Relaxed structures: P-6m2 NbN(10-12) on Fd-3m ZnAl2O4(100)

2 cells of NbN(10-12) on 1 of ZnAl2O4(100), with [10-1-1] along [011]; the film is strained by −2.7% and −3.3% in the plane and +1.3% along its normal. The learned potential PET-MAD placed the film on the substrate, for up to three pairs of terminations. DFT then relaxed up to 6 Å on each side of the interface, with the rest of the substrate held and the rest of the film rigid, and the same atoms of each slab alone.

The interface (18 Al, 20 N, 20 Nb, 36 O and 9 Zn atoms), relaxed in r2SCAN+rVV10:
103
Lattice="5.7 0 0 0 5.7 0 0 0 44.8" pbc="T T F"
O 1.222 3.282 6.809
O 4.199 5.044 7.3
Al 5.586 4.091 7.389
Zn 2.373 2.898 8.196
Al 4.188 5.674 9.023
O 5.65 1.139 9.103
O 2.756 1.27 9.229
O 0.074 4.367 9.164
Al 1.321 0.015 9.449
O 2.735 4.435 9.39
Zn 5.686 2.701 10.231
O 4.08 0.008 11.092
O 1.575 0.033 11.237
Al 2.866 1.433 11.255
Al 2.852 4.278 11.255
O 1.579 2.838 11.363
O 4.114 2.848 11.355
Zn 5.621 0 12.269
O 2.85 1.587 13.154
O 2.85 4.113 13.154
Al 1.425 2.85 13.268
Al 4.275 2.85 13.268
O 0 1.587 13.383
O 0 4.113 13.383
Zn 2.85 0 14.276
O 1.263 2.85 15.169
O 4.437 2.85 15.169
Al 0 1.425 15.283
Al 0 4.275 15.283
O 1.263 0 15.398
O 4.437 0 15.398
Zn 2.85 2.85 16.291
O 0 1.263 17.184
O 0 4.437 17.184
Al 1.425 0 17.299
Al 4.275 0 17.299
O 2.85 1.263 17.413
O 2.85 4.437 17.413
Zn 0 2.85 18.306
O 1.587 0 19.199
O 4.113 0 19.199
Al 2.85 1.425 19.314
Al 2.85 4.275 19.314
O 1.587 2.85 19.428
O 4.113 2.85 19.428
Zn 5.699 0 20.331
O 2.848 1.589 21.208
O 2.848 4.111 21.208
Al 1.433 2.85 21.333
Al 4.256 2.85 21.336
O 0.001 1.606 21.445
O 0.001 4.094 21.445
Zn 2.942 0 22.311
O 1.276 2.85 23.247
O 4.527 0 23.33
Al 5.666 1.406 23.319
O 4.368 2.85 23.317
Al 5.666 4.294 23.319
O 1.385 0 23.471
Zn 2.724 2.85 24.542
O 0.166 1.333 25.169
O 0.166 4.367 25.169
Al 1.523 0 25.273
N 2.695 1.39 26.171
N 2.696 4.31 26.171
Nb 4.706 1.432 26.644
Nb 4.706 4.268 26.644
N 0.32 0 27.622
N 0.275 2.85 27.652
Nb 2.419 2.85 27.804
Nb 2.454 0 27.86
N 3.804 1.43 28.784
N 3.805 4.269 28.784
Nb 0.244 1.426 29.211
Nb 0.244 4.274 29.211
N 1.644 0 30.064
N 1.639 2.85 30.057
Nb 3.746 0 30.459
Nb 3.742 2.85 30.453
N 5.154 1.427 31.322
N 5.154 4.274 31.322
Nb 1.577 1.424 31.741
Nb 1.577 4.274 31.741
N 2.985 0.001 32.587
N 2.985 2.851 32.587
Nb 5.107 0 33.009
Nb 5.107 2.85 33.009
N 0.819 1.426 33.843
N 0.819 4.276 33.843
Nb 2.952 1.426 34.293
Nb 2.952 4.276 34.293
N 4.344 0.002 35.142
N 4.344 2.852 35.142
Nb 0.782 0 35.535
Nb 0.782 2.85 35.535
N 2.198 1.425 36.366
N 2.198 4.275 36.366
Nb 4.321 1.427 36.89
Nb 4.321 4.277 36.89
N 0.004 -0.001 37.563
N 0.004 2.85 37.563
Nb 1.952 0.001 38.022
Nb 1.952 2.851 38.022

The strained slab of P-6m2 NbN(10-12) alone (20 N and 20 Nb atoms), relaxed in r2SCAN+rVV10:
40
Lattice="5.7 0 0 0 5.7 0 0 0 25.6" pbc="T T F"
N 2.824 1.425 6.948
N 2.824 4.275 6.948
Nb 4.674 1.425 7.246
Nb 4.674 4.275 7.246
N 0.289 0 8.255
N 0.289 2.85 8.255
Nb 2.398 0 8.446
Nb 2.398 2.85 8.446
N 3.801 1.425 9.38
N 3.801 4.275 9.38
Nb 0.235 1.425 9.823
Nb 0.235 4.275 9.823
N 1.641 0 10.666
N 1.641 2.85 10.666
Nb 3.746 0 11.06
Nb 3.746 2.85 11.06
N 5.155 1.425 11.931
N 5.155 4.275 11.931
Nb 1.578 1.425 12.348
Nb 1.578 4.275 12.348
N 2.987 0.001 13.194
N 2.987 2.851 13.194
Nb 5.108 0.001 13.616
Nb 5.108 2.851 13.616
N 0.82 1.426 14.45
N 0.82 4.276 14.45
Nb 2.954 1.426 14.9
Nb 2.954 4.276 14.9
N 4.346 0.002 15.749
N 4.346 2.852 15.749
Nb 0.784 0.001 16.142
Nb 0.784 2.851 16.142
N 2.2 1.426 16.973
N 2.2 4.276 16.973
Nb 4.322 1.427 17.497
Nb 4.322 4.277 17.497
N 0.005 0 18.17
N 0.005 2.85 18.17
Nb 1.954 0.001 18.629
Nb 1.954 2.851 18.629

The interface (18 Al, 20 N, 20 Nb, 36 O and 9 Zn atoms), relaxed in r2SCAN+rVV10:
103
Lattice="5.7 0 0 0 5.7 0 0 0 44.8" pbc="T T F"
O 1.256 3.025 6.756
O 4.095 4.468 7.265
Al 5.627 3.745 7.431
Zn 2.728 3.066 7.897
O 5.605 1.133 8.934
Al 4.187 5.597 8.993
O 2.794 1.261 9.077
O 0.087 4.39 9.09
Al 1.339 0.062 9.304
O 2.712 4.457 9.321
Zn 5.699 2.673 10.14
O 4.083 0.008 10.997
O 1.557 0.072 11.108
Al 2.865 1.448 11.122
O 4.112 2.855 11.248
Al 2.824 4.289 11.159
O 1.567 2.847 11.267
Zn 5.629 0.003 12.168
O 2.85 1.587 13.049
O 2.85 4.113 13.049
Al 1.425 2.85 13.164
Al 4.275 2.85 13.164
O 0 1.587 13.278
O 0 4.113 13.278
Zn 2.85 0 14.171
O 1.263 2.85 15.064
O 4.437 2.85 15.064
Al 0 1.425 15.179
Al 0 4.275 15.179
O 1.263 0 15.293
O 4.437 0 15.293
Zn 2.85 2.85 16.186
O 0 1.263 17.079
O 0 4.437 17.079
Al 1.425 0 17.194
Al 4.275 0 17.194
O 2.85 1.263 17.308
O 2.85 4.437 17.308
Zn 0 2.85 18.202
O 1.587 0 19.095
O 4.113 0 19.095
Al 2.85 1.425 19.209
Al 2.85 4.275 19.209
O 1.587 2.85 19.324
O 4.113 2.85 19.324
Zn 5.697 0 20.195
O 2.846 1.575 21.136
O 2.846 4.125 21.136
Al 1.438 2.85 21.21
Al 4.269 2.85 21.216
O 0.026 1.597 21.288
O 0.026 4.104 21.288
Zn 2.851 0 22.367
Al 5.665 1.391 23.139
O 1.205 2.85 23.139
O 4.462 2.85 23.128
Al 5.665 4.309 23.139
O 4.552 0 23.192
O 1.22 0 23.548
Zn 2.782 2.85 24.219
O 3.053 1.256 25.171
O 3.053 4.444 25.171
Al 1.706 0 25.393
N 0.514 1.352 26.277
N 0.514 4.348 26.277
Nb 4.232 1.428 26.702
Nb 4.232 4.272 26.702
N 2.881 0 27.665
N 2.935 2.85 27.689
Nb 0.789 2.85 27.845
Nb 0.751 0 27.948
N 5.095 1.435 28.839
N 5.095 4.265 28.839
Nb 2.96 1.428 29.261
Nb 2.96 4.272 29.261
N 1.561 0 30.125
N 1.565 2.85 30.111
Nb 5.155 0 30.518
Nb 5.162 2.85 30.507
N 3.75 1.428 31.377
N 3.75 4.273 31.377
Nb 1.628 1.425 31.796
Nb 1.628 4.275 31.796
N 0.219 0.001 32.643
N 0.219 2.851 32.643
Nb 3.798 0.001 33.064
Nb 3.798 2.851 33.064
N 2.386 1.427 33.898
N 2.386 4.277 33.898
Nb 0.252 1.426 34.349
Nb 0.252 4.276 34.349
N 4.56 0.002 35.197
N 4.56 2.852 35.197
Nb 2.422 0.001 35.591
Nb 2.422 2.851 35.591
N 1.006 1.426 36.421
N 1.006 4.276 36.421
Nb 4.584 1.427 36.945
Nb 4.584 4.277 36.945
N 3.201 0 37.619
N 3.201 2.85 37.619
Nb 1.252 0.001 38.078
Nb 1.252 2.852 38.078

The interface (18 Al, 20 N, 20 Nb, 36 O and 9 Zn atoms), relaxed in r2SCAN+rVV10:
103
Lattice="5.7 0 0 0 5.7 0 0 0 46.08" pbc="T T F"
O 1.222 3.282 7.072
O 4.199 5.044 7.564
Al 5.586 4.091 7.653
Zn 2.373 2.898 8.46
Al 4.188 5.674 9.286
O 5.65 1.139 9.367
O 0.074 4.367 9.428
O 2.756 1.27 9.493
Al 1.321 0.015 9.713
O 2.735 4.435 9.654
Zn 5.686 2.701 10.495
O 4.08 0.008 11.356
O 1.575 0.033 11.501
Al 2.866 1.433 11.519
Al 2.852 4.278 11.519
O 1.579 2.838 11.627
O 4.114 2.848 11.618
Zn 5.621 0 12.533
O 2.85 1.587 13.418
O 2.85 4.113 13.418
Al 1.425 2.85 13.532
Al 4.275 2.85 13.532
O 0 1.587 13.647
O 0 4.113 13.647
Zn 2.85 0 14.54
O 1.263 2.85 15.433
O 4.437 2.85 15.433
Al 0 1.425 15.547
Al 0 4.275 15.547
O 1.263 0 15.662
O 4.437 0 15.662
Zn 2.85 2.85 16.555
O 0 1.263 17.448
O 0 4.437 17.448
Al 1.425 0 17.563
Al 4.275 0 17.563
O 2.85 1.263 17.677
O 2.85 4.437 17.677
Zn 0 2.85 18.57
O 1.587 0 19.463
O 4.113 0 19.463
Al 2.85 1.425 19.578
Al 2.85 4.275 19.578
O 1.587 2.85 19.692
O 4.113 2.85 19.692
Zn 5.699 0.01 20.593
O 2.851 1.575 21.486
O 2.853 4.123 21.482
Al 4.272 2.838 21.584
Al 1.427 2.858 21.583
O 0.015 1.592 21.718
O 5.687 4.109 21.693
Zn 2.94 0.005 22.643
O 1.277 2.878 23.447
O 4.407 2.855 23.511
Al 0.011 1.438 23.649
Al 5.635 4.286 23.589
O 4.542 0.035 23.683
O 1.339 5.588 23.829
Zn 2.807 3.041 24.612
O 0.455 1.527 25.508
O 5.662 4.209 25.635
Al 1.195 5.592 25.632
Nb 1.242 2.93 26.919
Nb 4.176 3.137 26.993
N 2.688 1.713 27.879
N 5.483 1.725 27.971
Nb 2.663 5.316 28.168
Nb 5.494 5.318 28.202
N 1.242 3.908 29.026
N 4.074 3.903 29.055
Nb 1.233 1.782 29.51
Nb 4.073 1.787 29.516
N 5.498 0.366 30.338
N 2.656 0.377 30.357
Nb 2.654 3.969 30.749
Nb 5.51 3.962 30.747
N 1.23 2.563 31.607
N 4.08 2.564 31.613
Nb 1.23 0.433 32.039
Nb 4.08 0.432 32.04
N 2.655 4.737 32.883
N 5.505 4.737 32.883
Nb 2.653 2.61 33.305
Nb 5.503 2.61 33.305
N 1.23 1.204 34.127
N 4.08 1.204 34.127
Nb 1.229 4.769 34.584
Nb 4.079 4.769 34.584
N 2.655 3.378 35.447
N 5.505 3.378 35.447
Nb 2.654 1.262 35.815
Nb 5.504 1.262 35.815
N 1.23 5.537 36.609
N 4.08 5.537 36.609
Nb 1.231 3.386 37.217
Nb 4.081 3.386 37.217
N 2.652 2.002 37.842
N 5.502 2.002 37.842
Nb 2.653 5.679 38.343
Nb 5.503 5.679 38.343
N 1.227 4.633 39.086
N 4.077 4.633 39.086

The strained slab of P-6m2 NbN(10-12) alone (20 N and 20 Nb atoms), relaxed in r2SCAN+rVV10:
40
Lattice="5.7 0 0 0 5.7 0 0 0 25.6" pbc="T T F"
Nb 1.412 2.77 6.756
Nb 4.262 2.77 6.756
N 2.837 1.387 7.624
N 5.687 1.387 7.624
Nb 2.837 4.997 7.884
Nb 5.687 4.997 7.884
N 1.412 3.578 8.757
N 4.262 3.578 8.757
Nb 1.412 1.455 9.236
Nb 4.262 1.455 9.236
N 2.837 0.043 10.07
N 5.687 0.043 10.07
Nb 2.837 3.641 10.473
Nb 5.687 3.641 10.473
N 1.412 2.238 11.335
N 4.262 2.238 11.335
Nb 1.412 0.104 11.766
Nb 4.262 0.104 11.766
N 2.838 4.407 12.609
N 5.688 4.407 12.609
Nb 2.836 2.281 13.031
Nb 5.686 2.281 13.031
N 1.413 0.875 13.852
N 4.263 0.875 13.852
Nb 1.412 4.439 14.309
Nb 4.262 4.439 14.309
N 2.838 3.049 15.172
N 5.688 3.049 15.172
Nb 2.837 0.933 15.541
Nb 5.687 0.933 15.541
N 1.413 5.208 16.335
N 4.263 5.208 16.335
Nb 1.414 3.057 16.942
Nb 4.264 3.057 16.942
N 2.835 1.672 17.567
N 5.685 1.672 17.567
Nb 2.836 5.35 18.069
Nb 5.686 5.35 18.069
N 1.411 4.304 18.811
N 4.261 4.304 18.811
